Relaxed structures: amorphous SiO2/HfO2 with an oxide layer of 75% V and 25% Ga

Each slab has the added oxide between SiO2 below and HfO2 above. Learned potentials melted, quenched and relaxed it. DFT then relaxed only its middle, for up to 12 steps.

A slab (Ga2Hf24O114Si24V6), relaxed in r2SCAN:
170
Lattice="10.5 0 0 0 10.5 0 0 0 30" pbc="T T F"
O 0.493 5.216 5.255
O 2.573 7.153 5.443
O 10.473 7.84 5.698
O 10.097 2.412 5.859
Si 1.056 6.641 5.881
O 5.292 7.533 5.963
O 3.752 9.564 5.995
O 7.954 8.522 6.109
Si 0.107 3.94 6.247
O 7.368 5.939 6.323
Si 3.743 7.962 6.295
O 5.491 1.182 6.462
Si 6.806 7.455 6.579
O 10.063 10.273 6.586
O 2.925 1.389 6.734
Si 9.496 8.738 6.651
Si 4.159 0.345 6.888
O 8.011 1.134 6.995
Si 9.605 1.288 6.967
O 1.523 3.655 6.952
O 6.892 3.44 7.116
O 9.396 4.462 7.185
Si 7.82 4.749 7.349
Si 6.64 1.864 7.393
O 1.114 6.364 7.473
Si 2.595 2.684 7.625
O 3.906 3.559 7.944
O 3.295 7.754 7.86
O 6.683 7.696 8.191
O 9.544 8.254 8.212
O 5.128 5.672 8.412
O 4.412 10.347 8.424
O 10.08 1.79 8.461
Si 2.109 6.927 8.605
O 7.615 5.301 8.867
O 6.284 1.548 8.958
O 2.072 2.208 9.061
Si 4.027 4.717 9.065
Si 6.416 6.373 9.075
O 2.706 5.626 9.349
Si 5.319 0.436 9.629
Si 0.564 2.278 9.649
O 1.321 7.936 9.573
Si 10.196 7.889 9.646
O 0.037 3.764 10.07
O 9.857 6.383 10.147
O 6.162 9.759 10.366
O 4.34 4.047 10.48
O 6.196 6.635 10.646
O 9.69 9.022 10.66
O 4.474 1.159 10.814
O 0.665 1.267 10.907
Si 10.062 5.018 10.995
O 8.676 4.723 11.811
Si 6.302 9.471 11.963
Si 4.139 4.162 12.082
O 0.682 5.256 12.162
Si 5.659 6.733 12.18
Si 9.265 9.366 12.174
Si 4.931 1.459 12.344
Si 0.169 1.31 12.447
O 5.262 8.296 12.404
O 7.743 8.893 12.367
O 9.293 0.465 12.457
O 4.445 5.702 12.46
O 5.207 3.032 12.604
O 6.095 0.399 12.718
O 2.69 3.738 12.666
O 0.102 2.86 12.817
Si 1.17 4.052 13.151
O 6.811 6.316 13.227
O 10.267 8.606 13.173
O 3.705 1.1 13.323
V 8.174 5.226 13.443
O 1.094 0.596 13.582
O 7.758 3.978 14.307
O 9.447 6.122 14.264
O 1.59 6.815 14.293
O 2.934 9.225 14.338
V 2.633 0.269 14.357
V 0.142 7.427 14.444
O 0.971 4.12 14.75
O 3.068 0.844 16.018
O 3.088 4.069 16.082
O 10.476 8.059 16.055
V 1.374 4.247 16.486
O 7.856 7.066 16.699
O 10.33 5.12 16.945
O 5.148 6.099 16.914
O 4.929 9.297 17.001
V 3.538 10.243 17.288
Ga 3.838 5.044 17.388
Hf 9.651 6.872 17.429
Hf 6.14 7.639 17.403
O 1.315 2.858 17.489
O 2.089 5.766 17.589
O 2.232 9.271 17.55
O 7.381 9.219 18.418
O 3.557 0.503 18.898
O 3.479 4.225 19.105
O 8.752 6.981 19.266
O 6.025 7.163 19.347
O 0.7 7.69 19.286
O 8.608 0.907 19.416
O 3.306 7.693 19.436
O 0.993 0.694 19.469
O 6.175 0.892 19.476
Hf 1.962 2.558 19.467
O 6.146 4.225 19.51
O 8.587 4.219 19.472
O 0.92 4.26 19.645
Hf 2.076 6.008 19.634
Hf 2.048 9.346 19.683
V 7.424 10.033 19.803
Hf 7.428 2.61 19.908
Ga 7.391 5.791 20.008
O 3.542 2.372 20.828
Hf 4.699 0.702 20.885
Hf 10.064 0.74 20.924
Hf 4.706 4.188 20.881
Hf 4.741 7.593 20.881
Hf 9.855 7.579 20.914
O 8.774 9.43 20.864
Hf 9.927 4.25 20.999
O 3.551 5.876 21.105
O 3.569 9.53 21.083
O 6.16 9.479 21.156
O 0.842 2.414 21.33
O 8.822 2.47 21.337
O 0.775 9.405 21.347
O 6.049 2.474 21.433
O 0.81 6.069 21.354
O 6.052 5.92 21.453
O 8.75 5.911 21.451
O 4.93 0.7 23.047
O 10.181 0.697 23.043
O 4.93 4.204 23.049
O 10.182 4.198 23.039
O 4.93 7.7 23.05
O 10.179 7.697 23.04
O 2.21 0.696 23.247
O 7.46 0.696 23.233
O 2.212 4.195 23.244
O 7.461 4.196 23.235
O 2.211 7.698 23.245
O 7.457 7.694 23.241
Hf 1.098 2.446 23.529
Hf 6.345 2.446 23.525
Hf 1.098 5.946 23.525
Hf 6.343 5.944 23.532
Hf 1.097 9.445 23.528
Hf 6.345 9.446 23.527
Hf 3.684 0.696 24.635
Hf 8.931 0.694 24.625
Hf 3.683 4.196 24.636
Hf 8.933 4.193 24.624
Hf 3.683 7.696 24.637
Hf 8.934 7.692 24.626
O 4.98 2.449 25.001
O 7.787 2.444 25.048
O 10.229 2.449 24.999
O 4.98 5.947 25.011
O 10.229 5.943 24.996
O 4.982 9.449 25.006
O 7.789 9.447 25.049
O 10.23 9.442 25
O 2.538 2.446 25.061
O 2.537 5.947 25.056
O 7.788 5.942 25.054
O 2.539 9.447 25.06

A slab (Ga2Hf24O114Si24V6), relaxed in r2SCAN:
170
Lattice="10.5 0 0 0 10.5 0 0 0 30" pbc="T T F"
O 1.396 0.926 5.367
O 4.021 1.155 5.409
O 2.792 8.955 5.414
O 6.609 2.054 5.562
O 0.823 3.657 5.672
Si 2.76 0.124 5.827
O 9.337 1.757 5.814
O 4.731 3.863 5.937
O 4.261 6.503 5.864
Si 0.438 2.083 6.057
Si 5.057 2.26 6.095
Si 2.963 7.455 6.245
O 1.676 6.366 6.261
O 9.622 5.495 6.474
Si 7.914 2.068 6.567
Si 0.707 5.04 6.611
Si 5.08 5.308 6.662
O 6.716 5.609 6.675
Si 8.201 5.135 7.244
O 8.079 3.522 7.272
O 2.84 0.066 7.446
O 0.707 1.94 7.639
O 5.08 1.998 7.708
O 3.342 8.028 7.722
O 7.493 1.018 7.758
O 5.368 9.921 8.021
O 1.086 4.467 8.123
O 4.499 5.243 8.191
Si 3.788 9.513 8.215
Si 6.01 0.874 8.437
O 8.447 5.785 8.701
Si 0.792 3.009 8.842
O 9.905 2.836 9.658
Si 4.92 4.9 9.726
O 3.31 9.656 9.742
O 6.003 0.958 10.05
O 2.005 2.965 9.953
O 5.299 3.364 9.991
O 6.252 5.709 10.199
Si 7.85 6.074 10.169
O 3.573 5.138 10.611
O 7.909 7.61 10.67
Si 6.103 2.329 10.92
O 7.66 2.704 11.009
Si 9.239 2.38 11.06
Si 2.429 4.063 11.104
O 8.874 5.271 11.112
Ga 3.827 8.7 11.086
O 5.553 8.613 11.22
O 9.501 0.815 11.375
O 1.112 4.962 11.423
Si 6.987 8.294 11.814
Si 10.112 4.827 12.043
O 2.676 7.987 12.172
O 9.893 3.235 12.274
O 7.678 9.663 12.29
O 5.463 2.299 12.405
O 3.01 3.263 12.411
Si 8.957 0.032 12.685
O 6.838 7.307 13.104
O 10.103 9.548 13.313
Si 4.199 2.683 13.37
O 9.991 5.694 13.374
Si 2.843 7.66 13.734
O 8.487 1.147 13.775
O 1.912 6.416 14.104
O 4.366 7.261 14.091
O 3.857 1.372 14.261
Si 5.939 7.349 14.442
O 4.611 3.843 14.484
O 2.33 8.997 14.545
O 1.011 0.888 14.564
Si 0.424 6.074 14.628
V 0.738 9.834 14.633
O 6.06 8.887 15.109
V 8.062 1.997 15.261
O 8.254 3.701 15.364
O 10.264 7.329 15.382
O 6.452 6.299 15.513
O 0.572 4.811 15.616
O 6.562 1.557 15.762
Si 4.443 4.065 16.081
Hf 4.072 0.889 16.173
O 10.434 9.678 16.206
O 9.378 1.718 16.378
O 3.451 5.359 16.371
O 3.814 2.732 16.803
Hf 9.789 3.89 16.769
V 6.346 8.973 16.826
O 2.385 0.392 16.906
O 5.764 4.197 17.04
O 8.827 5.856 17.149
Ga 6.976 5.659 17.152
O 8.021 8.747 17.161
Hf 9.798 7.762 17.264
O 1.547 7.396 17.398
O 5.46 10.326 17.392
Hf 0.488 0.69 17.505
O 0.839 2.711 17.584
O 5.507 7.727 17.587
V 2.481 5.975 17.707
O 1.246 5.019 18.295
O 8.868 3.571 18.577
O 0.228 9.476 18.724
O 9.195 0.877 18.808
O 3.567 4.607 18.904
O 6.62 5.331 19.035
O 3.26 6.984 19.08
Hf 2.05 3.139 19.193
Hf 5.369 3.625 19.207
O 3.228 9.496 19.197
O 10.196 7.021 19.288
O 6.664 2.147 19.47
V 8.385 2.231 19.478
Hf 1.595 8.252 19.555
Hf 5.038 8.41 19.618
O 1.41 1.288 19.695
O 3.847 2.134 19.668
O 6.942 8.005 19.764
Hf 3.279 0.411 20.607
Hf 10.155 0.266 20.674
Hf 3.302 5.673 20.747
O 8.904 4.944 20.839
Hf 6.971 6.344 20.761
V 9.983 6.276 20.931
O 9.121 2.113 20.985
O 1.891 4.109 20.968
O 1.514 6.801 20.994
O 4.961 6.963 20.968
O 4.948 9.835 21.034
O 5.119 4.396 21.051
O 1.553 9.666 21.131
O 8.782 9.662 21.198
O 8.786 7.255 21.462
O 3.424 0.398 22.786
O 6.914 0.399 22.787
O 10.415 0.398 22.784
O 3.423 5.647 22.785
O 6.917 5.649 22.785
O 10.419 5.649 22.784
O 3.421 3.117 22.975
O 6.923 3.119 22.977
O 10.419 3.118 22.973
O 3.418 8.369 22.984
O 6.913 8.368 22.986
O 10.415 8.37 22.987
Hf 1.671 4.232 23.262
Hf 5.171 4.235 23.262
Hf 8.67 4.233 23.263
Hf 1.666 9.48 23.268
Hf 5.166 9.485 23.273
Hf 8.663 9.482 23.27
Hf 3.419 1.646 24.369
Hf 6.919 1.647 24.371
Hf 10.417 1.646 24.367
Hf 3.417 6.893 24.373
Hf 6.913 6.893 24.374
Hf 10.415 6.892 24.373
O 1.667 0.346 24.74
O 8.664 0.347 24.743
O 5.167 0.35 24.75
O 1.666 5.593 24.74
O 5.168 5.595 24.744
O 8.667 5.595 24.742
O 1.668 2.788 24.787
O 5.169 2.793 24.788
O 8.671 2.791 24.793
O 1.667 8.036 24.796
O 5.164 8.04 24.802
O 8.663 8.037 24.798

A slab (Ga2Hf24O114Si24V6), relaxed in r2SCAN:
170
Lattice="10.5 0 0 0 10.5 0 0 0 30" pbc="T T F"
O 1.267 0.123 5.477
O 2.345 2.781 5.649
O 0.49 7.967 5.581
O 6.557 0.323 5.671
O 9.202 10.196 5.718
O 3.813 0.568 5.789
O 9.549 5.747 5.97
Si 0.176 9.542 6.049
Si 2.338 1.19 6.106
O 1.743 5.409 6.134
O 5.148 8.707 6.078
O 7.135 4.186 6.295
Si 5.132 10.328 6.334
O 4.388 4.452 6.362
Si 0.481 6.482 6.367
O 7.004 6.656 6.39
Si 2.765 4.144 6.504
Si 7.849 10.387 6.602
Si 8.097 5.47 6.671
Si 6.256 7.944 7.009
Si 5.749 4.013 7.185
O 7.51 8.94 7.273
O 1.971 1.234 7.69
O 5.652 2.505 7.739
O 0.181 9.492 7.663
O 7.8 0.941 7.864
O 0.517 6.892 7.941
O 5.297 0.058 7.96
O 2.685 3.723 8.074
O 8.501 5.274 8.246
O 5.387 7.601 8.34
Si 6.307 1.23 8.511
O 5.978 4.854 8.576
Si 0.326 8.301 8.731
Si 2.272 2.344 8.82
Si 7.352 5.24 9.407
O 1.649 8.248 9.747
O 9.571 8.418 9.808
O 1.075 2.369 9.947
Si 5.8 7.689 9.893
O 3.396 1.947 9.964
O 7.066 6.7 10.049
O 6.248 1.396 10.065
O 6.259 9.185 10.327
O 7.961 4.353 10.645
O 4.6 7.106 10.816
Si 6.342 0.128 11.035
Si 2.224 2.109 11.133
Si 1.79 7.773 11.311
Si 9.474 8.017 11.409
O 9.24 6.449 11.466
O 1.962 6.142 11.55
O 7.74 0.449 11.765
O 10.465 4.27 11.844
Si 8.99 4.918 11.79
O 2.037 0.777 12.028
O 2.419 3.491 11.952
O 0.439 8.288 12.037
O 5.097 0.235 12.074
O 2.99 8.513 12.159
Si 1.454 4.754 12.326
O 8.425 8.669 12.464
V 4.495 6.885 12.597
O 5.169 5.207 12.709
O 5.72 2.553 13.103
Si 8.11 10.13 13.111
O 5.661 7.797 13.187
O 8.325 4.813 13.273
V 2.732 10.106 13.25
V 5.203 0.931 13.699
Si 5.278 3.983 13.751
O 9.436 0.196 13.855
O 3.553 1.391 13.95
O 1.513 4.975 13.904
O 3.507 6.797 14.139
O 6.822 10.39 14.094
O 1.575 9.73 14.221
O 4.215 9.705 14.223
O 3.929 3.884 14.619
Si 8.079 4.222 14.733
O 8.789 2.799 14.867
O 6.443 4.158 14.934
V 9.405 1.202 15.317
Hf 4.667 8.078 15.424
Hf 2.552 5.48 15.528
O 5.517 1.543 15.576
O 5.873 6.63 15.731
O 0.346 1.32 15.937
Ga 3.687 2.394 15.853
O 8.347 5.111 16.075
O 0.854 5.797 16.311
O 8.29 0.469 16.44
O 5.8 9.38 16.542
V 6.501 0.419 16.578
O 3.14 0.952 16.744
O 3.314 7.404 16.713
O 3.192 3.932 16.894
Hf 6.256 5.216 17.044
Ga 9.751 5.882 16.96
O 9.128 7.579 17.351
O 6.274 0.967 18.091
O 6.447 3.554 18.093
O 4.703 5.683 18.348
O 7.196 6.305 18.485
Hf 2.932 0.602 18.624
O 1.846 9.235 18.571
O 9.618 5.263 18.744
O 2.119 5.862 18.746
O 7.594 9.15 18.741
O 1.707 2.39 18.788
Hf 3.218 7.639 18.805
V 8.382 7.695 18.872
Hf 3.277 3.968 19.017
O 9.079 2.59 19.074
O 4.365 9.65 19.073
O 4.234 2.058 19.231
Si 8.921 4.053 19.652
Hf 6.12 2.454 19.757
O 9.889 7.675 19.907
O 9.937 0.337 20.107
Hf 5.888 5.884 20.118
Hf 6.04 9.324 20.137
Hf 0.344 2.094 20.197
Hf 0.752 5.808 20.194
O 4.722 7.5 20.209
Hf 0.655 9.346 20.209
O 4.891 4.129 20.35
O 7.49 4.244 20.459
O 1.966 0.519 20.608
O 6.784 0.626 20.608
O 2.084 4.235 20.646
O 1.944 7.568 20.614
O 7.267 7.562 20.627
O 10.077 4.099 20.795
O 0.846 2.345 22.267
O 6.092 2.351 22.273
O 0.837 5.849 22.271
O 6.089 5.845 22.258
O 0.839 9.339 22.273
O 6.092 9.34 22.266
O 3.37 2.343 22.466
O 8.618 2.347 22.461
O 3.363 5.845 22.459
O 8.616 5.847 22.47
O 3.367 9.343 22.461
O 8.617 9.348 22.474
Hf 2.254 0.593 22.752
Hf 7.505 0.597 22.756
Hf 2.253 4.094 22.75
Hf 7.502 4.098 22.751
Hf 2.249 7.594 22.755
Hf 7.504 7.596 22.751
Hf 10.089 2.347 23.85
Hf 4.839 5.844 23.843
Hf 4.838 9.341 23.848
Hf 4.838 2.344 23.855
Hf 10.087 5.846 23.858
Hf 10.09 9.345 23.86
O 0.883 0.596 24.223
O 6.131 0.594 24.224
O 0.882 4.098 24.223
O 6.132 4.101 24.223
O 0.881 7.597 24.233
O 6.131 7.591 24.219
O 3.691 0.592 24.279
O 8.943 0.603 24.285
O 3.691 4.096 24.276
O 8.94 4.095 24.28
O 3.691 7.594 24.275
O 8.939 7.597 24.285

A slab (Ga2Hf24O114Si24V6), relaxed in r2SCAN:
170
Lattice="10.5 0 0 0 10.5 0 0 0 30" pbc="T T F"
O 7.506 3.908 5.27
O 10.264 2.8 5.548
O 5.923 6.235 5.46
Si 6.281 4.722 6.031
Si 8.931 3.667 6.056
O 4.933 3.802 6.103
O 3.517 6.931 6.089
O 5.306 8.948 6.102
O 1.143 0.468 6.178
O 2.437 2.69 6.184
Si 5.055 7.336 6.325
O 4.754 1.205 6.395
O 9.44 5.187 6.366
Si 0.943 2.064 6.463
O 1.452 8.335 6.584
Si 3.985 2.627 6.732
O 1.377 5.684 6.909
Si 2.263 7.018 7.092
Si 4.836 10.209 7.06
Si 1.723 9.815 7.162
O 8.547 2.899 7.439
O 6.855 5.044 7.52
O 3.308 9.922 7.488
Si 10.419 5.594 7.587
O 5.298 7.05 7.913
O 0.447 2.175 8.033
O 3.798 2.827 8.337
O 10.167 6.987 8.364
O 5.816 10.239 8.366
Si 6.586 6.3 8.505
Si 9.658 3 8.618
O 7.691 7.498 8.57
O 1.031 9.946 8.584
O 8.618 0.461 8.725
O 2.628 7.058 8.672
O 10.247 4.505 8.77
Si 6.988 0.518 9.202
O 6.253 1.989 9.3
Si 10.067 10.3 9.334
Si 9.071 7.463 9.434
Si 4.725 2.497 9.687
O 9.438 8.93 9.888
O 6.498 5.766 9.995
O 9.104 2.639 10.071
Si 2.327 7.181 10.266
O 4.935 3.824 10.568
O 1.337 5.949 10.631
O 6.964 10.317 10.635
O 0.257 0.441 10.658
O 3.94 1.481 10.699
O 9.211 6.562 10.776
O 1.594 8.534 10.788
O 3.729 7.041 11.043
Si 6.123 4.731 11.171
Si 10.492 5.861 11.517
Si 8.909 3.254 11.569
O 7.428 3.913 11.622
Si 1.049 9.843 11.588
O 10.066 4.353 11.834
O 5.985 8.124 11.812
Si 6.395 9.673 11.987
O 2.36 0.025 12.239
Si 3.761 0.85 12.197
Si 4.823 7.073 12.224
O 5.514 5.615 12.381
O 5.069 10.443 12.49
O 9.12 2.111 12.656
O 10.398 9.414 12.65
O 0.383 6.561 12.932
O 7.638 9.767 12.999
O 3.656 1.853 13.486
O 4.127 7.493 13.638
Si 9.089 9.479 13.607
O 6.724 2.636 14.143
Ga 9.837 1.912 14.264
O 8.966 8.008 14.334
V 10.494 7.16 14.531
O 1.123 2.123 14.556
O 9.38 0.133 14.693
V 2.694 1.644 14.989
O 1.021 8.312 15.054
V 4.397 7.616 15.39
O 2.725 0.049 15.503
V 7.122 2.855 15.648
O 10.433 5.893 15.646
O 7.779 4.556 15.806
O 5.223 9.073 15.78
O 9.074 2.431 15.868
O 5.279 6.274 15.914
O 3.273 2.525 16.321
O 3.012 7.681 16.277
O 7.012 1.162 16.43
O 5.665 3.439 16.559
Ga 1.898 9.269 16.681
Hf 9.13 0.42 16.84
Hf 9.492 4.78 17.049
O 0.314 10.057 17.03
O 7.849 9.328 17.1
Hf 6.004 10.198 17.214
Hf 6.395 5.277 17.256
O 8.138 6.419 17.435
O 0.458 3.547 17.48
Hf 4.277 2.822 18.121
O 7.985 3.748 18.263
O 2.658 9.331 18.379
O 5.14 1.099 18.567
O 5.976 6.762 18.68
Hf 7.731 7.917 18.708
O 8.99 0.808 18.778
O 5.427 4.342 18.923
O 10.067 5.491 18.954
O 6.231 9.352 19.032
O 2.443 5.34 19.116
O 2.673 2.67 19.207
Hf 1.024 3.752 19.313
O 9.527 8.485 19.623
V 8.193 3.158 19.866
O 9.827 2.755 20.198
Hf 2.576 9.023 20.249
O 7.044 2.005 20.3
Hf 5.96 0.283 20.447
Hf 5.904 5.77 20.413
O 3.862 7.271 20.449
Hf 9.547 10.396 20.391
O 7.803 6.858 20.473
V 2.709 5.981 20.648
Hf 9.927 6.577 20.591
O 1.35 7.366 20.605
O 7.628 4.449 20.912
O 0.918 10.002 20.96
O 4.228 9.97 21.005
O 0.88 4.922 21.069
O 4.135 4.858 21.079
O 7.713 9.943 21.07
O 2.522 0.702 22.671
O 6.023 0.706 22.671
O 9.523 0.701 22.672
O 2.521 5.949 22.654
O 9.525 5.95 22.658
O 6.019 5.953 22.654
O 2.522 3.42 22.855
O 6.024 3.424 22.857
O 9.526 3.42 22.853
O 2.522 8.675 22.862
O 6.024 8.678 22.865
O 9.522 8.674 22.861
Hf 0.774 4.537 23.136
Hf 4.272 4.536 23.136
Hf 7.776 4.536 23.134
Hf 0.772 9.789 23.153
Hf 4.272 9.789 23.153
Hf 7.774 9.79 23.155
Hf 2.521 7.195 24.244
Hf 6.022 7.196 24.244
Hf 9.522 7.198 24.245
Hf 2.523 1.952 24.253
Hf 6.024 1.954 24.252
Hf 9.525 1.954 24.252
O 0.776 0.655 24.629
O 4.274 0.654 24.628
O 7.774 0.657 24.63
O 0.776 5.9 24.613
O 4.271 5.899 24.612
O 7.771 5.902 24.608
O 0.773 3.099 24.671
O 4.272 3.097 24.669
O 7.776 3.099 24.667
O 0.77 8.342 24.675
O 4.271 8.34 24.673
O 7.773 8.342 24.677

A slab (Ga2Hf24O114Si24V6), relaxed in r2SCAN:
170
Lattice="10.5 0 0 0 10.5 0 0 0 30" pbc="T T F"
O 0.204 5.249 5.414
O 2.096 7.242 5.547
O 9.776 2.42 5.669
O 7.091 1.838 5.815
O 10 7.893 5.77
O 7.37 8.236 5.752
O 4.869 7.239 5.883
O 8.949 10.359 5.878
Si 0.604 6.722 6.035
Si 8.625 1.405 6.301
Si 10.411 3.842 6.251
O 4.255 3.054 6.419
Si 3.409 7.758 6.392
Si 8.78 8.806 6.351
O 3.461 9.398 6.417
Si 6.324 7.329 6.605
Si 5.748 2.313 6.702
O 1.421 3.504 6.834
O 7.015 5.874 6.794
O 5.224 0.851 7.223
O 9.135 4.276 7.164
Si 2.862 2.906 7.341
Si 3.783 0.12 7.448
O 2.651 1.291 7.41
O 6.499 3.457 7.574
Si 7.624 4.631 7.618
O 0.657 6.54 7.652
O 8.755 1.414 7.944
O 3.221 7.095 7.87
O 8.639 8.682 8
O 6.136 8.044 8.069
Si 1.826 6.92 8.694
O 3.176 3.6 8.799
O 3.758 9.966 8.909
Si 7.291 8.768 8.959
O 7.843 4.937 9.182
O 7.026 10.352 9.207
O 1.539 8.4 9.276
Si 8.238 0.935 9.387
O 2.01 5.829 9.821
Si 2.49 9.567 9.886
O 7.914 2.327 10.133
Si 2.872 4.495 10.108
O 9.372 0.099 10.174
O 1.509 0.321 10.158
O 7.609 8.13 10.41
Si 8.066 3.914 10.472
O 4.37 4.944 10.547
Si 0.17 0.407 11.068
O 1.858 3.759 11.149
O 9.552 4.208 11.143
O 2.934 9.038 11.345
O 6.801 4.122 11.468
O 0.048 1.909 11.563
Si 5.527 5.088 11.684
Si 0.372 3.452 11.789
O 6.23 6.531 11.824
Si 6.784 8.025 11.792
O 5.565 9.077 11.8
O 0.158 9.918 12.354
V 4.054 8.757 12.674
O 4.675 4.744 12.999
O 7.573 8.47 13.191
O 4.052 7.146 13.305
O 0.584 3.608 13.389
O 3.965 9.814 13.858
Si 0.615 10.079 13.904
O 1.598 0.863 14.024
Si 3.712 5.584 14.01
O 2.134 6.073 14.247
O 1.173 8.625 14.384
O 3.26 3.896 14.713
Hf 1.614 2.718 14.77
V 7.153 8.893 14.868
O 9.789 10.415 14.867
O 9.041 4.672 15.164
Si 1.558 7.272 15.194
O 4.581 5.728 15.418
O 5.861 7.997 15.37
O 6.74 10.416 15.563
O 8.396 8.277 15.913
O 0.293 6.631 15.989
O 0.871 3.869 16.343
V 10.044 5.023 16.329
O 2.731 7.699 16.271
O 0.775 1.48 16.415
O 5.648 3.473 16.389
V 4.185 4.051 16.394
V 9.794 0.559 16.532
Hf 4.533 7.217 16.793
O 3.216 2.647 16.903
O 8.499 1.568 17.078
Ga 5.989 0.037 17.27
O 4.363 9.702 17.397
O 6.974 6.6 17.52
V 8.099 7.86 17.629
O 3.896 5.34 17.73
O 10.139 9.955 17.678
O 9.176 4.672 17.83
Hf 1.609 2.428 18.075
O 7.49 9.529 18.187
O 9.483 7.262 18.323
O 6.149 1.196 18.679
O 4.576 7.656 18.77
O 1.921 0.557 18.927
Hf 8.025 2.368 18.949
O 6.644 4.043 18.95
Hf 3.002 9.279 18.901
O 10.298 2.255 19.001
O 1.677 4.255 19.009
O 1.936 7.492 19.05
Hf 8.079 5.565 19.329
Ga 2.777 5.766 19.311
O 7.468 7.726 19.654
O 8.585 0.633 19.913
Si 8.006 9.505 19.859
O 8.774 3.752 20.242
O 4.119 2.503 20.284
Hf 0.242 0.553 20.351
Hf 0.37 7.55 20.417
O 9.498 9.08 20.413
O 4.238 9.59 20.387
Hf 5.236 0.909 20.512
Hf 0.229 4.084 20.5
Hf 5.376 4.059 20.502
O 4.247 5.779 20.461
O 9.63 5.983 20.547
Hf 5.552 7.554 20.471
O 1.462 9.381 20.866
O 6.726 9.582 20.918
O 1.174 2.295 21.042
O 6.658 2.341 20.982
O 1.544 5.831 20.985
O 6.689 5.795 20.961
O 0.266 0.619 22.604
O 5.514 0.618 22.605
O 0.265 4.117 22.601
O 5.514 4.118 22.606
O 0.264 7.623 22.603
O 5.515 7.617 22.602
O 2.793 0.622 22.798
O 8.043 0.615 22.803
O 2.793 4.121 22.8
O 8.041 4.114 22.8
O 2.792 7.623 22.795
O 8.042 7.619 22.801
Hf 1.679 2.371 23.086
Hf 6.927 2.365 23.09
Hf 1.679 5.872 23.083
Hf 6.928 5.866 23.088
Hf 1.676 9.372 23.084
Hf 6.928 9.367 23.089
Hf 4.262 0.619 24.189
Hf 9.516 0.617 24.191
Hf 4.264 4.12 24.191
Hf 9.515 4.116 24.187
Hf 4.262 7.62 24.186
Hf 9.515 7.619 24.189
O 0.31 2.37 24.559
O 3.117 2.371 24.615
O 5.559 2.367 24.563
O 8.368 2.368 24.617
O 0.311 5.871 24.556
O 3.119 5.872 24.61
O 5.561 5.871 24.562
O 8.37 5.866 24.612
O 0.306 9.372 24.559
O 3.112 9.371 24.614
O 5.553 9.367 24.557
O 8.364 9.368 24.622
